Relaxed surfaces of FeNb2O6 (Pbcn)

Miller indices refer to the conventional cell with roughly a = 14.3 Å, b = 5.7 Å, c = 5.0 Å. A slab's termination, or an adsorbate's site, needn't be the most stable one. Unless it was free, the lattice is the bulk crystal's, which may come from another functional.

A (010) slab with H2O added as an adsorbate (8 Fe, 2 H, 16 Nb and 49 O atoms, net moment 32 μB), relaxed in r2SCAN with the first 45 atoms held:
75
Lattice="5.0341 0 0 0 14.2022 0 0 0 25.0471" pbc="T T F"
O 1.981 1.903 5.453
O 0.536 12.299 5.453
O 4.606 3.638 6.157
O 2.789 5.996 6.208
O 4.763 8.206 6.208
O 2.946 10.564 6.157
Fe 1.259 7.101 6.611
Nb 1.013 2.496 6.732
Nb 1.504 11.706 6.732
Nb 3.715 4.899 7.292
Nb 3.836 9.303 7.292
O 0.33 0.995 7.645
O 2.187 13.207 7.645
Fe 3.776 0 7.651
O 2.175 3.664 7.756
O 0.335 5.758 7.821
O 2.182 8.444 7.821
O 0.342 10.538 7.756
O 2.888 5.771 9.025
O 4.663 8.431 9.025
O 2.921 1.204 9.088
O 4.701 3.583 9.056
O 2.85 10.619 9.056
O 4.63 12.998 9.088
Fe 1.259 0 9.31
Nb 1.266 4.843 9.462
Nb 1.251 9.359 9.462
Nb 3.804 2.305 10.24
Nb 3.747 11.897 10.24
Fe 3.776 7.101 10.332
O 2.14 3.496 10.598
O 0.45 5.974 10.615
O 2.067 8.229 10.615
O 0.377 10.706 10.598
O 0.388 1.354 10.651
O 2.129 12.849 10.651
O 2.905 1.354 11.896
O 4.657 3.496 11.949
O 2.967 5.974 11.932
O 4.584 8.229 11.932
O 2.894 10.706 11.949
O 4.646 12.849 11.896
Fe 1.259 7.101 12.215
Nb 1.287 2.305 12.307
Nb 1.23 11.897 12.307
Nb 3.785 4.842 13.079
Nb 3.813 9.389 13.094
Fe 3.701 0.019 13.206
O 0.4 1.171 13.411
O 2.198 3.588 13.501
O 0.386 5.766 13.52
O 2.202 8.461 13.545
O 0.383 10.601 13.504
O 2.018 13.032 13.474
O 2.874 5.748 14.733
O 4.754 8.452 14.747
O 4.516 13.181 14.735
O 4.718 3.633 14.796
O 2.748 1.047 14.899
O 2.961 10.566 14.872
Fe 1.154 14.185 14.973
Nb 1.222 4.876 15.248
Nb 1.386 9.3 15.261
Nb 3.538 2.463 15.802
Fe 3.819 7.097 15.912
Nb 4.116 11.756 15.881
O 0.299 5.972 16.334
O 2.126 3.625 16.403
O 2.286 8.191 16.353
O 0.516 10.583 16.388
O 0.873 13.401 16.931
O 4.488 1.739 17.06
O 3.141 12.288 17.226
H 1.727 13.005 17.288
H 0.5 14.086 17.511

A (010) slab with H2O added as an adsorbate (8 Fe, 2 H, 16 Nb and 49 O atoms, net moment 32 μB), relaxed in r2SCAN with the first 45 atoms held:
75
Lattice="5.0341 0 0 0 14.2022 0 0 0 25.0471" pbc="T T F"
O 1.981 1.903 5.453
O 0.536 12.299 5.453
O 4.606 3.638 6.157
O 2.789 5.996 6.208
O 4.763 8.206 6.208
O 2.946 10.564 6.157
Fe 1.259 7.101 6.611
Nb 1.013 2.496 6.732
Nb 1.504 11.706 6.732
Nb 3.715 4.899 7.292
Nb 3.836 9.303 7.292
O 0.33 0.995 7.645
O 2.187 13.207 7.645
Fe 3.776 0 7.651
O 2.175 3.664 7.756
O 0.335 5.758 7.821
O 2.182 8.444 7.821
O 0.342 10.538 7.756
O 2.888 5.771 9.025
O 4.663 8.431 9.025
O 2.921 1.204 9.088
O 4.701 3.583 9.056
O 2.85 10.619 9.056
O 4.63 12.998 9.088
Fe 1.259 0 9.31
Nb 1.266 4.843 9.462
Nb 1.251 9.359 9.462
Nb 3.804 2.305 10.24
Nb 3.747 11.897 10.24
Fe 3.776 7.101 10.332
O 2.14 3.496 10.598
O 0.45 5.974 10.615
O 2.067 8.229 10.615
O 0.377 10.706 10.598
O 0.388 1.354 10.651
O 2.129 12.849 10.651
O 2.905 1.354 11.896
O 4.657 3.496 11.949
O 2.967 5.974 11.932
O 4.584 8.229 11.932
O 2.894 10.706 11.949
O 4.646 12.849 11.896
Fe 1.259 7.101 12.215
Nb 1.287 2.305 12.307
Nb 1.23 11.897 12.307
Nb 3.811 4.866 13.091
Nb 3.759 9.353 13.089
Fe 3.78 14.187 13.228
O 0.394 1.211 13.464
O 2.217 3.584 13.483
O 0.422 5.77 13.513
O 2.126 8.444 13.531
O 0.31 10.624 13.495
O 2.098 13.003 13.462
O 2.918 5.774 14.737
O 4.67 8.425 14.711
O 4.745 3.656 14.762
O 2.831 10.529 14.799
Fe 1.238 0.018 14.905
O 2.849 0.986 14.863
O 4.699 13.203 14.92
Nb 1.273 4.878 15.233
Nb 1.295 9.269 15.238
Nb 3.597 2.466 15.76
Nb 4.005 11.695 15.806
Fe 3.84 7.133 16.098
O 0.332 5.92 16.346
O 2.173 3.609 16.366
O 2.196 8.19 16.362
O 0.384 10.532 16.4
O 4.593 1.824 17.002
O 3.063 12.251 17.124
O 4.648 8.068 17.913
H 4.684 9.035 17.915
H 0.539 7.789 17.954

A (010) slab with NH3 added as an adsorbate (8 Fe, 3 H, 1 N, 16 Nb and 48 O atoms, net moment 32 μB), relaxed in r2SCAN with the first 45 atoms held:
76
Lattice="5.0341 0 0 0 14.2022 0 0 0 25.0471" pbc="T T F"
O 1.981 1.903 5.453
O 0.536 12.299 5.453
O 4.606 3.638 6.157
O 2.789 5.996 6.208
O 4.763 8.206 6.208
O 2.946 10.564 6.157
Fe 1.259 7.101 6.611
Nb 1.013 2.496 6.732
Nb 1.504 11.706 6.732
Nb 3.715 4.899 7.292
Nb 3.836 9.303 7.292
O 0.33 0.995 7.645
O 2.187 13.207 7.645
Fe 3.776 0 7.651
O 2.175 3.664 7.756
O 0.335 5.758 7.821
O 2.182 8.444 7.821
O 0.342 10.538 7.756
O 2.888 5.771 9.025
O 4.663 8.431 9.025
O 2.921 1.204 9.088
O 4.701 3.583 9.056
O 2.85 10.619 9.056
O 4.63 12.998 9.088
Fe 1.259 0 9.31
Nb 1.266 4.843 9.462
Nb 1.251 9.359 9.462
Nb 3.804 2.305 10.24
Nb 3.747 11.897 10.24
Fe 3.776 7.101 10.332
O 2.14 3.496 10.598
O 0.45 5.974 10.615
O 2.067 8.229 10.615
O 0.377 10.706 10.598
O 0.388 1.354 10.651
O 2.129 12.849 10.651
O 2.905 1.354 11.896
O 4.657 3.496 11.949
O 2.967 5.974 11.932
O 4.584 8.229 11.932
O 2.894 10.706 11.949
O 4.646 12.849 11.896
Fe 1.259 7.101 12.215
Nb 1.287 2.305 12.307
Nb 1.23 11.897 12.307
Nb 3.771 4.83 13.075
Nb 3.784 9.376 13.081
Fe 3.765 0.011 13.234
O 0.451 1.174 13.45
O 2.069 13.028 13.449
O 2.188 3.594 13.494
O 0.369 5.784 13.511
O 2.168 8.439 13.534
O 0.337 10.605 13.499
O 2.853 5.76 14.735
O 4.685 3.677 14.79
O 4.706 8.453 14.75
O 2.879 10.542 14.81
O 4.663 13.163 14.81
O 2.889 1.023 14.889
Fe 1.253 0.007 15.057
Nb 1.178 4.932 15.234
Nb 1.35 9.273 15.241
Nb 3.485 2.537 15.808
Nb 4.096 11.684 15.79
Fe 3.778 7.102 15.937
O 0.27 6.012 16.349
O 2.002 3.616 16.362
O 2.254 8.194 16.363
O 0.537 10.612 16.357
O 4.28 1.996 17.236
O 3.36 12.311 17.227
N 1.18 14.162 17.181
H 1.955 13.59 17.526
H 0.308 13.785 17.545
H 1.232 0.893 17.579

A (010) slab with NH3 added as an adsorbate (8 Fe, 3 H, 1 N, 16 Nb and 48 O atoms, net moment 32 μB), relaxed in r2SCAN with the first 45 atoms held:
76
Lattice="5.0341 0 0 0 14.2022 0 0 0 25.0471" pbc="T T F"
O 1.981 1.903 5.453
O 0.536 12.299 5.453
O 4.606 3.638 6.157
O 2.789 5.996 6.208
O 4.763 8.206 6.208
O 2.946 10.564 6.157
Fe 1.259 7.101 6.611
Nb 1.013 2.496 6.732
Nb 1.504 11.706 6.732
Nb 3.715 4.899 7.292
Nb 3.836 9.303 7.292
O 0.33 0.995 7.645
O 2.187 13.207 7.645
Fe 3.776 0 7.651
O 2.175 3.664 7.756
O 0.335 5.758 7.821
O 2.182 8.444 7.821
O 0.342 10.538 7.756
O 2.888 5.771 9.025
O 4.663 8.431 9.025
O 2.921 1.204 9.088
O 4.701 3.583 9.056
O 2.85 10.619 9.056
O 4.63 12.998 9.088
Fe 1.259 0 9.31
Nb 1.266 4.843 9.462
Nb 1.251 9.359 9.462
Nb 3.804 2.305 10.24
Nb 3.747 11.897 10.24
Fe 3.776 7.101 10.332
O 2.14 3.496 10.598
O 0.45 5.974 10.615
O 2.067 8.229 10.615
O 0.377 10.706 10.598
O 0.388 1.354 10.651
O 2.129 12.849 10.651
O 2.905 1.354 11.896
O 4.657 3.496 11.949
O 2.967 5.974 11.932
O 4.584 8.229 11.932
O 2.894 10.706 11.949
O 4.646 12.849 11.896
Fe 1.259 7.101 12.215
Nb 1.287 2.305 12.307
Nb 1.23 11.897 12.307
Nb 3.813 4.869 13.094
Nb 3.759 9.353 13.089
Fe 3.786 14.18 13.233
O 0.396 1.208 13.463
O 2.22 3.583 13.483
O 0.428 5.77 13.511
O 2.127 8.442 13.528
O 0.311 10.624 13.495
O 2.1 13.002 13.461
O 2.927 5.775 14.741
O 4.666 8.418 14.708
O 4.751 3.652 14.757
O 2.837 10.524 14.808
Fe 1.242 0.017 14.901
O 2.855 0.982 14.861
O 4.705 13.201 14.94
Nb 1.282 4.878 15.225
Nb 1.292 9.261 15.236
Nb 3.601 2.467 15.756
Nb 4.013 11.686 15.817
Fe 3.865 7.167 16.132
O 0.337 5.902 16.347
O 2.178 3.605 16.365
O 2.177 8.176 16.365
O 0.396 10.528 16.398
O 4.586 1.837 17.014
O 3.085 12.223 17.156
H 0.533 7.794 18.043
N 4.584 8.042 17.995
H 4.532 9.056 18.024
H 4.129 7.685 18.828

A (010) slab (8 Fe, 16 Nb and 48 O atoms, net moment 32 μB), relaxed in r2SCAN with the first 45 atoms held:
72
Lattice="5.0341 0 0 0 14.2022 0 0 0 25.0471" pbc="T T F"
O 1.981 1.903 5.453
O 0.536 12.299 5.453
O 4.606 3.638 6.157
O 2.789 5.996 6.208
O 4.763 8.206 6.208
O 2.946 10.564 6.157
Fe 1.259 7.101 6.611
Nb 1.013 2.496 6.732
Nb 1.504 11.706 6.732
Nb 3.715 4.899 7.292
Nb 3.836 9.303 7.292
O 0.33 0.995 7.645
O 2.187 13.207 7.645
Fe 3.776 0 7.651
O 2.175 3.664 7.756
O 0.335 5.758 7.821
O 2.182 8.444 7.821
O 0.342 10.538 7.756
O 2.888 5.771 9.025
O 4.663 8.431 9.025
O 2.921 1.204 9.088
O 4.701 3.583 9.056
O 2.85 10.619 9.056
O 4.63 12.998 9.088
Fe 1.259 0 9.31
Nb 1.266 4.843 9.462
Nb 1.251 9.359 9.462
Nb 3.804 2.305 10.24
Nb 3.747 11.897 10.24
Fe 3.776 7.101 10.332
O 2.14 3.496 10.598
O 0.45 5.974 10.615
O 2.067 8.229 10.615
O 0.377 10.706 10.598
O 0.388 1.354 10.651
O 2.129 12.849 10.651
O 2.905 1.354 11.896
O 4.657 3.496 11.949
O 2.967 5.974 11.932
O 4.584 8.229 11.932
O 2.894 10.706 11.949
O 4.646 12.849 11.896
Fe 1.259 7.101 12.215
Nb 1.287 2.305 12.307
Nb 1.23 11.897 12.307
Nb 3.782 4.844 13.082
Nb 3.769 9.361 13.09
Fe 3.768 0.009 13.239
O 0.407 1.201 13.456
O 2.19 3.583 13.491
O 0.379 5.774 13.511
O 2.151 8.447 13.535
O 0.332 10.623 13.494
O 2.114 12.997 13.461
O 2.857 5.764 14.721
O 4.7 8.453 14.733
O 4.697 3.671 14.791
O 2.862 10.548 14.796
Fe 1.262 0 14.897
O 2.843 1.004 14.913
O 4.7 13.216 14.892
Nb 1.2 4.908 15.252
Nb 1.322 9.31 15.261
Nb 3.531 2.506 15.817
Nb 4.023 11.716 15.815
Fe 3.775 7.108 15.937
O 0.274 6.005 16.334
O 2.247 8.213 16.347
O 2.092 3.652 16.391
O 0.433 10.579 16.392
O 4.497 1.915 17.099
O 3.056 12.314 17.093

A (010) slab (8 Fe, 16 Nb and 48 O atoms, net moment 32 μB), relaxed in HSE06+D4 with the first 45 atoms held:
72
Lattice="5.0341 0 0 0 14.2022 0 0 0 25.0471" pbc="T T F"
O 1.981 1.903 5.453
O 0.536 12.299 5.453
O 4.606 3.638 6.157
O 2.789 5.996 6.208
O 4.763 8.206 6.208
O 2.946 10.564 6.157
Fe 1.259 7.101 6.611
Nb 1.013 2.496 6.732
Nb 1.504 11.706 6.732
Nb 3.715 4.899 7.292
Nb 3.836 9.303 7.292
O 0.33 0.995 7.645
O 2.187 13.207 7.645
Fe 3.776 0 7.651
O 2.175 3.664 7.756
O 0.335 5.758 7.821
O 2.182 8.444 7.821
O 0.342 10.538 7.756
O 2.888 5.771 9.025
O 4.663 8.431 9.025
O 2.921 1.204 9.088
O 4.701 3.583 9.056
O 2.85 10.619 9.056
O 4.63 12.998 9.088
Fe 1.259 0 9.31
Nb 1.266 4.843 9.462
Nb 1.251 9.359 9.462
Nb 3.804 2.305 10.24
Nb 3.747 11.897 10.24
Fe 3.776 7.101 10.332
O 2.14 3.496 10.598
O 0.45 5.974 10.615
O 2.067 8.229 10.615
O 0.377 10.706 10.598
O 0.388 1.354 10.651
O 2.129 12.849 10.651
O 2.905 1.354 11.896
O 4.657 3.496 11.949
O 2.967 5.974 11.932
O 4.584 8.229 11.932
O 2.894 10.706 11.949
O 4.646 12.849 11.896
Fe 1.259 7.101 12.215
Nb 1.287 2.305 12.307
Nb 1.23 11.897 12.307
Nb 3.768 4.84 13.062
Nb 3.784 9.363 13.062
Fe 3.776 0 13.226
O 0.434 1.224 13.456
O 2.177 3.585 13.455
O 0.337 5.742 13.518
O 2.18 8.46 13.518
O 0.34 10.617 13.455
O 2.083 12.978 13.456
O 2.823 5.735 14.688
O 4.728 8.468 14.688
O 4.671 3.659 14.767
O 2.881 10.543 14.767
Fe 1.259 0 14.93
O 2.853 1.01 14.911
O 4.698 13.192 14.911
Nb 1.176 4.884 15.218
Nb 1.341 9.318 15.218
Nb 3.52 2.506 15.801
Nb 4.031 11.696 15.801
Fe 3.776 7.101 15.866
O 2.066 3.629 16.339
O 0.284 5.975 16.3
O 2.233 8.228 16.3
O 0.451 10.573 16.339
O 4.479 1.933 17.079
O 3.072 12.269 17.079

A (010) slab with H2O added as an adsorbate (8 Fe, 2 H, 16 Nb and 49 O atoms, net moment 32 μB), relaxed in HSE06+D4 with the first 45 atoms held:
75
Lattice="5.0341 0 0 0 14.2022 0 0 0 25.0471" pbc="T T F"
O 1.981 1.903 5.453
O 0.536 12.299 5.453
O 4.606 3.638 6.157
O 2.789 5.996 6.208
O 4.763 8.206 6.208
O 2.946 10.564 6.157
Fe 1.259 7.101 6.611
Nb 1.013 2.496 6.732
Nb 1.504 11.706 6.732
Nb 3.715 4.899 7.292
Nb 3.836 9.303 7.292
O 0.33 0.995 7.645
O 2.187 13.207 7.645
Fe 3.776 0 7.651
O 2.175 3.664 7.756
O 0.335 5.758 7.821
O 2.182 8.444 7.821
O 0.342 10.538 7.756
O 2.888 5.771 9.025
O 4.663 8.431 9.025
O 2.921 1.204 9.088
O 4.701 3.583 9.056
O 2.85 10.619 9.056
O 4.63 12.998 9.088
Fe 1.259 0 9.31
Nb 1.266 4.843 9.462
Nb 1.251 9.359 9.462
Nb 3.804 2.305 10.24
Nb 3.747 11.897 10.24
Fe 3.776 7.101 10.332
O 2.14 3.496 10.598
O 0.45 5.974 10.615
O 2.067 8.229 10.615
O 0.377 10.706 10.598
O 0.388 1.354 10.651
O 2.129 12.849 10.651
O 2.905 1.354 11.896
O 4.657 3.496 11.949
O 2.967 5.974 11.932
O 4.584 8.229 11.932
O 2.894 10.706 11.949
O 4.646 12.849 11.896
Fe 1.259 7.101 12.215
Nb 1.287 2.305 12.307
Nb 1.23 11.897 12.307
Nb 3.771 4.84 13.056
Nb 3.825 9.391 13.068
Fe 3.7 0.007 13.199
O 0.427 1.199 13.409
O 2.183 3.594 13.461
O 0.35 5.739 13.514
O 2.231 8.482 13.535
O 0.383 10.596 13.464
O 1.991 13.003 13.478
O 2.842 5.724 14.692
O 4.776 8.469 14.704
O 4.693 3.632 14.768
O 2.969 10.559 14.838
O 4.513 13.168 14.757
O 2.757 1.068 14.889
Fe 1.144 0.005 15.009
Nb 1.201 4.859 15.211
Nb 1.397 9.305 15.219
Nb 3.528 2.474 15.781
Fe 3.814 7.095 15.843
Nb 4.114 11.732 15.851
O 0.309 5.947 16.294
O 2.266 8.207 16.313
O 0.533 10.592 16.325
O 2.102 3.615 16.353
O 4.479 1.767 17.03
O 0.931 13.413 16.959
O 3.17 12.241 17.208
H 1.772 12.993 17.3
H 0.564 14.064 17.572

A (010) slab with NH3 added as an adsorbate (8 Fe, 3 H, 1 N, 16 Nb and 48 O atoms, net moment 32 μB), relaxed in HSE06+D4 with the first 45 atoms held:
76
Lattice="5.0341 0 0 0 14.2022 0 0 0 25.0471" pbc="T T F"
O 1.981 1.903 5.453
O 0.536 12.299 5.453
O 4.606 3.638 6.157
O 2.789 5.996 6.208
O 4.763 8.206 6.208
O 2.946 10.564 6.157
Fe 1.259 7.101 6.611
Nb 1.013 2.496 6.732
Nb 1.504 11.706 6.732
Nb 3.715 4.899 7.292
Nb 3.836 9.303 7.292
O 0.33 0.995 7.645
O 2.187 13.207 7.645
Fe 3.776 0 7.651
O 2.175 3.664 7.756
O 0.335 5.758 7.821
O 2.182 8.444 7.821
O 0.342 10.538 7.756
O 2.888 5.771 9.025
O 4.663 8.431 9.025
O 2.921 1.204 9.088
O 4.701 3.583 9.056
O 2.85 10.619 9.056
O 4.63 12.998 9.088
Fe 1.259 0 9.31
Nb 1.266 4.843 9.462
Nb 1.251 9.359 9.462
Nb 3.804 2.305 10.24
Nb 3.747 11.897 10.24
Fe 3.776 7.101 10.332
O 2.14 3.496 10.598
O 0.45 5.974 10.615
O 2.067 8.229 10.615
O 0.377 10.706 10.598
O 0.388 1.354 10.651
O 2.129 12.849 10.651
O 2.905 1.354 11.896
O 4.657 3.496 11.949
O 2.967 5.974 11.932
O 4.584 8.229 11.932
O 2.894 10.706 11.949
O 4.646 12.849 11.896
Fe 1.259 7.101 12.215
Nb 1.287 2.305 12.307
Nb 1.23 11.897 12.307
Nb 3.758 4.83 13.051
Nb 3.8 9.381 13.055
Fe 3.752 0.02 13.229
O 0.48 1.197 13.443
O 2.176 3.6 13.458
O 0.334 5.759 13.502
O 2.203 8.465 13.526
O 0.347 10.597 13.461
O 2.035 13 13.454
O 2.823 5.739 14.692
O 4.734 8.475 14.711
O 4.665 3.673 14.764
O 2.901 10.542 14.784
O 4.638 13.154 14.796
O 2.875 1.05 14.911
Fe 1.243 0.006 15.091
Nb 1.16 4.914 15.196
Nb 1.366 9.291 15.2
Nb 3.479 2.55 15.799
Nb 4.101 11.681 15.764
Fe 3.775 7.104 15.865
O 1.991 3.621 16.319
O 0.282 5.992 16.302
O 2.237 8.218 16.319
O 0.557 10.632 16.295
O 4.292 2.027 17.207
O 3.375 12.286 17.198
N 1.158 14.103 17.217
H 1.137 0.833 17.618
H 1.97 13.586 17.557
H 0.321 13.655 17.581
